Relaxed structures: P42/mnm ZnF2(100) on Pnnm In4Te3(010)

4 cells of ZnF2(100) on 1 of In4Te3(010), with [010] along [001]; the film is strained by +2.4% and −5.0% in the plane and +2.1% along its normal. The learned potential PET-MAD placed the film on the substrate, for up to three pairs of terminations. DFT then relaxed up to 6 Å on each side of the interface, with the rest of the substrate held and the rest of the film rigid, and the same atoms of each slab alone.

The interface (64 F, 24 In, 18 Te and 32 Zn atoms), relaxed in r2SCAN+rVV10:
138
Lattice="4.45 0 0 0 12.8343 0 0 0 60.48" pbc="T T F"
Te 4.448 8.245 7.202
In 4.447 11.348 7.624
In 2.222 8.19 8.961
Te 2.225 10.954 9.982
In 2.232 6.761 11.355
Te 2.233 1.772 11.753
In 4.448 10.904 11.95
Te 0.005 8.155 12.72
In 2.22 4.37 12.875
In 0.011 0.576 13.22
Te 0 4.62 14.747
In 2.225 7.755 15.131
Te 2.225 10.923 15.059
In 0 1.874 15.684
In 0 10.96 16.847
In 2.225 5.079 17.4
Te 2.225 1.911 17.472
Te 0 8.214 17.784
In 0 12.512 19.164
In 2.225 8.41 19.654
Te 0 4.664 19.82
Te 2.225 11.081 20.599
In 0 1.993 20.766
In 2.225 6.095 21.255
Te 2.225 1.797 22.636
Te 0 8.328 22.948
In 0 11.496 23.02
In 2.225 4.543 23.572
In 2.225 8.291 24.736
In 0 1.338 25.289
Te 0 4.506 25.361
Te 2.225 11.037 25.673
In 2.207 7.029 27.253
In 4.449 10.816 27.521
Te 2.216 1.918 27.711
In 2.281 4.613 28.746
Te 4.439 8.281 28.707
In 4.421 0.415 28.945
Te 0.006 4.641 30.707
In 0.141 1.813 31.32
Te 2.317 1.422 33.028
In 2.815 4.462 33.398
F 0.354 9.846 34.547
F 0.242 6.683 34.6
F 0.069 3.54 34.651
F 0.061 0.113 34.795
Zn 1.004 1.764 35.433
Zn 1.073 5.116 35.514
Zn 0.913 8.272 35.516
Zn 0.936 11.406 35.569
F 1.988 3.414 36.319
F 2.04 6.73 36.341
F 2.047 9.833 36.345
F 2.016 0.147 36.371
F 4.218 1.842 37.002
F 4.209 5.06 37.017
F 4.216 8.262 37.107
F 4.223 11.405 37.156
Zn 3.261 0.231 37.891
Zn 3.257 3.428 37.869
Zn 3.249 6.64 37.916
Zn 3.204 9.846 37.958
F 2.315 1.836 38.773
F 2.299 5.03 38.759
F 2.298 8.23 38.802
F 2.295 11.462 38.806
F 0.085 0.237 39.405
F 0.089 3.435 39.388
F 0.085 6.63 39.414
F 0.074 9.84 39.439
Zn 1.008 1.826 40.295
Zn 1.008 5.035 40.295
Zn 1.008 8.243 40.295
Zn 1.008 11.452 40.295
F 1.891 0.227 41.225
F 1.891 3.436 41.225
F 1.891 6.644 41.225
F 1.891 9.853 41.225
F 4.116 1.833 41.756
F 4.116 5.042 41.756
F 4.116 8.25 41.756
F 4.116 11.459 41.756
Zn 3.233 0.222 42.686
Zn 3.233 3.431 42.686
Zn 3.233 6.64 42.686
Zn 3.233 9.848 42.686
F 2.353 1.82 43.616
F 2.353 5.029 43.616
F 2.353 8.237 43.616
F 2.353 11.446 43.616
F 0.127 0.215 44.146
F 0.127 3.424 44.146
F 0.127 6.632 44.146
F 0.127 9.841 44.146
Zn 1.008 1.826 45.076
Zn 1.008 5.035 45.076
Zn 1.008 8.243 45.076
Zn 1.008 11.452 45.076
F 1.891 0.227 46.007
F 1.891 3.436 46.007
F 1.891 6.644 46.007
F 1.891 9.853 46.007
F 4.116 1.833 46.537
F 4.116 5.042 46.537
F 4.116 8.25 46.537
F 4.116 11.459 46.537
Zn 3.233 0.222 47.467
Zn 3.233 3.431 47.467
Zn 3.233 6.64 47.467
Zn 3.233 9.848 47.467
F 2.312 1.826 48.356
F 2.312 5.034 48.356
F 2.312 8.243 48.356
F 2.312 11.451 48.356
F 0.085 0.22 48.972
F 0.085 3.429 48.972
F 0.085 6.638 48.972
F 0.085 9.846 48.972
Zn 1.013 1.825 49.858
Zn 1.013 5.034 49.858
Zn 1.013 8.242 49.858
Zn 1.013 11.451 49.858
F 1.983 0.22 50.709
F 1.983 3.429 50.709
F 1.983 6.637 50.709
F 1.983 9.846 50.709
F 4.258 1.827 51.425
F 4.258 5.036 51.425
F 4.258 8.244 51.425
F 4.258 11.453 51.425
Zn 3.187 0.214 52.281
Zn 3.187 3.422 52.281
Zn 3.187 6.631 52.281
Zn 3.187 9.84 52.281
F 2.585 1.816 53.212
F 2.585 5.025 53.212
F 2.585 8.234 53.212
F 2.585 11.442 53.212

The strained slab of P42/mnm ZnF2(100) alone (64 F and 32 Zn atoms), relaxed in r2SCAN+rVV10:
96
Lattice="4.45 0 0 0 12.8343 0 0 0 32" pbc="T T F"
F 0.339 0.218 6.683
F 0.339 3.426 6.683
F 0.34 6.635 6.683
F 0.339 9.843 6.683
Zn 0.934 1.823 7.614
Zn 0.934 5.032 7.614
Zn 0.934 8.24 7.615
Zn 0.934 11.448 7.615
F 2.027 0.222 8.455
F 2.028 3.431 8.453
F 2.027 6.639 8.455
F 2.026 9.848 8.456
F 4.196 1.826 9.186
F 4.196 5.035 9.185
F 4.197 8.243 9.188
F 4.196 11.452 9.187
Zn 3.216 0.223 10.031
Zn 3.216 3.431 10.03
Zn 3.216 6.639 10.03
Zn 3.216 9.848 10.031
F 2.286 1.827 10.911
F 2.286 5.036 10.911
F 2.287 8.244 10.911
F 2.286 11.453 10.911
F 0.064 0.222 11.529
F 0.064 3.431 11.529
F 0.063 6.64 11.529
F 0.063 9.848 11.529
Zn 0.987 1.827 12.413
Zn 0.987 5.036 12.413
Zn 0.987 8.244 12.413
Zn 0.987 11.453 12.413
F 1.87 0.228 13.344
F 1.87 3.437 13.344
F 1.87 6.645 13.344
F 1.87 9.854 13.344
F 4.096 1.834 13.874
F 4.096 5.042 13.874
F 4.096 8.251 13.874
F 4.096 11.46 13.874
Zn 3.213 0.223 14.804
Zn 3.213 3.432 14.804
Zn 3.213 6.64 14.804
Zn 3.213 9.849 14.804
F 2.333 1.821 15.734
F 2.333 5.029 15.734
F 2.333 8.238 15.734
F 2.333 11.446 15.734
F 0.107 0.216 16.264
F 0.107 3.425 16.264
F 0.107 6.633 16.264
F 0.107 9.842 16.264
Zn 0.987 1.827 17.194
Zn 0.987 5.036 17.194
Zn 0.987 8.244 17.194
Zn 0.987 11.453 17.194
F 1.87 0.228 18.125
F 1.87 3.437 18.125
F 1.87 6.645 18.125
F 1.87 9.854 18.125
F 4.096 1.834 18.656
F 4.096 5.042 18.656
F 4.096 8.251 18.656
F 4.096 11.46 18.656
Zn 3.213 0.223 19.585
Zn 3.213 3.432 19.585
Zn 3.213 6.64 19.585
Zn 3.213 9.849 19.585
F 2.292 1.826 20.474
F 2.292 5.035 20.474
F 2.292 8.243 20.474
F 2.292 11.452 20.474
F 0.065 0.221 21.09
F 0.065 3.43 21.09
F 0.065 6.638 21.09
F 0.065 9.847 21.09
Zn 0.993 1.826 21.976
Zn 0.993 5.034 21.976
Zn 0.993 8.243 21.976
Zn 0.993 11.451 21.976
F 1.963 0.221 22.828
F 1.963 3.429 22.828
F 1.963 6.638 22.828
F 1.963 9.847 22.828
F 4.237 1.828 23.544
F 4.237 5.036 23.544
F 4.237 8.245 23.544
F 4.237 11.454 23.544
Zn 3.166 0.215 24.4
Zn 3.166 3.423 24.4
Zn 3.166 6.632 24.4
Zn 3.166 9.84 24.4
F 2.565 1.817 25.331
F 2.565 5.026 25.331
F 2.565 8.235 25.331
F 2.565 11.443 25.331
